Relaxed structures from a DFT study of interstitial Cu in GaAs (F-43m)

They can include metastable forms, forms that only their symmetry keeps from distorting, and reference structures, such as a clean host or a free molecule. Many lattices were held, and may come from another functional. Learned potentials proposed many of the starting structures, and made any amorphous part.

A supercell with the defect (108 As, 1 Cu and 108 Ga atoms, charge +1), relaxed in r2SCAN:
217
Lattice="0 0 -17.0037 17.0042 0 0 0 -17.0043 0" pbc="T T T"
Cu 0.005 -14.171 -16.998
As 1.447 -15.619 -15.557
As 7.088 -15.588 -15.586
As 12.746 -15.595 -15.579
As 9.916 -12.752 -15.586
As 4.257 -12.746 -15.579
As 15.557 -12.724 -15.56
As 1.424 -9.912 -15.579
As 7.086 -9.917 -15.586
As 12.743 -9.909 -15.595
As 4.253 -7.084 -15.586
As 9.917 -7.083 -15.588
As 15.586 -7.082 -15.587
As 1.418 -4.254 -15.586
As 7.087 -4.253 -15.588
As 12.751 -4.252 -15.586
As 4.261 -1.427 -15.593
As 9.918 -1.419 -15.586
As 15.579 -1.424 -15.579
Ga 5.678 -14.171 -14.169
Ga 11.326 -14.17 -14.169
Ga 2.84 -11.33 -14.164
Ga 8.501 -11.334 -14.167
Ga 0 -8.493 -14.169
Ga 5.67 -8.5 -14.169
Ga 11.328 -8.495 -14.165
Ga 2.837 -5.669 -14.167
Ga 8.502 -5.668 -14.167
Ga 14.168 -5.667 -14.167
Ga 0.001 -2.844 -14.169
Ga 5.677 -2.843 -14.164
Ga 11.334 -2.836 -14.169
Ga 8.503 -0.003 -14.167
Ga 14.164 -0.006 -14.164
Ga 0 -14.171 -14.125
Ga 14.115 -11.281 -14.115
Ga 2.891 -0.057 -14.113
As 9.918 -15.588 -12.751
As 7.086 -12.752 -12.751
As 4.254 -9.916 -12.75
As 9.918 -9.918 -12.752
As 1.418 -7.084 -12.751
As 7.085 -7.085 -12.752
As 12.752 -7.084 -12.752
As 4.252 -4.253 -12.752
As 9.919 -4.251 -12.753
As 15.586 -4.252 -12.751
As 7.087 -1.418 -12.752
As 12.75 -1.42 -12.751
As 4.262 -15.581 -12.742
As 15.579 -15.595 -12.746
As 12.743 -12.76 -12.744
As 1.425 -12.746 -12.747
As 15.594 -9.909 -12.743
As 1.41 -1.427 -12.743
Ga 2.835 -14.171 -11.326
Ga 8.502 -14.17 -11.334
Ga 14.17 -14.17 -11.326
Ga 0 -11.336 -11.327
Ga 5.67 -11.336 -11.334
Ga 11.328 -11.332 -11.328
Ga 2.835 -8.5 -11.334
Ga 8.501 -8.501 -11.334
Ga 14.166 -8.494 -11.328
Ga 0 -5.668 -11.334
Ga 5.67 -5.67 -11.334
Ga 11.335 -5.667 -11.334
Ga 2.839 -2.843 -11.327
Ga 8.504 -2.836 -11.334
Ga 14.169 -2.836 -11.334
Ga 0.001 -0.001 -11.326
Ga 5.677 -0.005 -11.327
Ga 11.334 -0.001 -11.334
As 1.418 -15.588 -9.916
As 7.087 -15.586 -9.917
As 12.751 -15.588 -9.918
As 4.252 -12.752 -9.918
As 9.917 -12.753 -9.917
As 15.586 -12.752 -9.916
As 1.418 -9.917 -9.918
As 7.085 -9.918 -9.919
As 12.752 -9.918 -9.918
As 4.251 -7.085 -9.919
As 9.918 -7.084 -9.919
As 15.587 -7.083 -9.917
As 1.416 -4.253 -9.917
As 7.085 -4.251 -9.919
As 12.752 -4.251 -9.919
As 4.252 -1.418 -9.917
As 9.919 -1.417 -9.919
As 15.586 -1.419 -9.918
Ga 0 -14.17 -8.502
Ga 5.669 -14.17 -8.502
Ga 11.335 -14.17 -8.502
Ga 2.836 -11.334 -8.503
Ga 8.502 -11.334 -8.502
Ga 14.168 -11.334 -8.502
Ga 0 -8.501 -8.502
Ga 5.67 -8.501 -8.503
Ga 11.334 -8.5 -8.501
Ga 2.836 -5.668 -8.502
Ga 8.502 -5.668 -8.502
Ga 14.168 -5.668 -8.502
Ga 0 -2.836 -8.502
Ga 5.67 -2.836 -8.501
Ga 11.335 -2.836 -8.503
Ga 2.837 -0.003 -8.501
Ga 8.503 -0.002 -8.502
Ga 14.168 -0.003 -8.503
As 4.253 -15.588 -7.086
As 9.917 -15.586 -7.087
As 15.586 -15.588 -7.088
As 1.417 -12.752 -7.088
As 7.086 -12.753 -7.087
As 12.751 -12.752 -7.087
As 4.252 -9.918 -7.087
As 9.918 -9.918 -7.086
As 15.585 -9.917 -7.087
As 1.416 -7.083 -7.087
As 7.085 -7.084 -7.086
As 12.752 -7.084 -7.086
As 4.251 -4.251 -7.085
As 9.918 -4.251 -7.086
As 15.587 -4.253 -7.087
As 1.418 -1.419 -7.087
As 7.085 -1.417 -7.085
As 12.752 -1.418 -7.086
Ga 2.835 -14.17 -5.678
Ga 8.502 -14.17 -5.67
Ga 14.169 -14.17 -5.678
Ga 0 -11.335 -5.678
Ga 5.676 -11.332 -5.676
Ga 11.334 -11.335 -5.671
Ga 2.839 -8.495 -5.676
Ga 8.503 -8.5 -5.67
Ga 14.169 -8.5 -5.671
Ga 0 -5.668 -5.67
Ga 5.67 -5.667 -5.67
Ga 11.334 -5.669 -5.67
Ga 2.835 -2.836 -5.67
Ga 8.501 -2.836 -5.67
Ga 14.166 -2.842 -5.676
Ga 0 -0.001 -5.678
Ga 5.67 -0.001 -5.67
Ga 11.329 -0.004 -5.676
As 1.425 -15.595 -4.258
As 7.086 -15.588 -4.253
As 12.743 -15.579 -4.261
As 4.26 -12.76 -4.261
As 9.917 -12.752 -4.253
As 15.578 -12.744 -4.259
As 1.409 -9.909 -4.261
As 7.086 -9.918 -4.253
As 12.749 -9.916 -4.255
As 4.252 -7.084 -4.252
As 9.918 -7.084 -4.252
As 15.585 -7.083 -4.254
As 1.418 -4.252 -4.253
As 7.085 -4.251 -4.252
As 12.752 -4.252 -4.253
As 4.253 -1.42 -4.254
As 9.918 -1.418 -4.253
As 15.594 -1.426 -4.261
Ga 0 -14.169 -2.881
Ga 2.889 -11.281 -2.889
Ga 14.116 -0.053 -2.888
Ga 5.678 -14.17 -2.834
Ga 11.326 -14.17 -2.835
Ga 8.502 -11.333 -2.837
Ga 14.163 -11.33 -2.841
Ga 0 -8.492 -2.835
Ga 5.676 -8.494 -2.838
Ga 11.334 -8.5 -2.835
Ga 2.836 -5.667 -2.836
Ga 8.502 -5.668 -2.836
Ga 14.167 -5.669 -2.837
Ga 0 -2.844 -2.834
Ga 5.67 -2.836 -2.835
Ga 11.328 -2.842 -2.838
Ga 2.84 -0.006 -2.84
Ga 8.501 -0.003 -2.837
As 4.258 -15.595 -1.425
As 9.916 -15.588 -1.418
As 15.559 -15.614 -1.445
As 7.088 -12.752 -1.418
As 1.444 -12.724 -1.447
As 12.745 -12.744 -1.426
As 4.261 -9.909 -1.41
As 9.917 -9.917 -1.419
As 15.578 -9.911 -1.426
As 1.417 -7.082 -1.418
As 7.087 -7.083 -1.417
As 12.751 -7.083 -1.419
As 4.253 -4.252 -1.418
As 9.917 -4.253 -1.417
As 15.586 -4.254 -1.418
As 1.425 -1.424 -1.425
As 7.086 -1.419 -1.418
As 12.744 -1.426 -1.41
Ga 2.879 -14.171 0
Ga 8.502 -14.17 0
Ga 14.123 -14.169 0
Ga -0.001 -11.29 -0.001
Ga 5.678 -11.336 0
Ga 11.326 -11.335 0
Ga 2.834 -8.493 0
Ga 8.502 -8.501 0
Ga 14.169 -8.492 0
Ga 0 -5.668 0
Ga 5.67 -5.668 0
Ga 11.335 -5.668 0
Ga 2.835 -2.844 0.001
Ga 8.502 -2.836 0
Ga 14.17 -2.844 0
Ga 0.001 -0.046 0
Ga 5.678 -0.001 0
Ga 11.326 -0.001 0
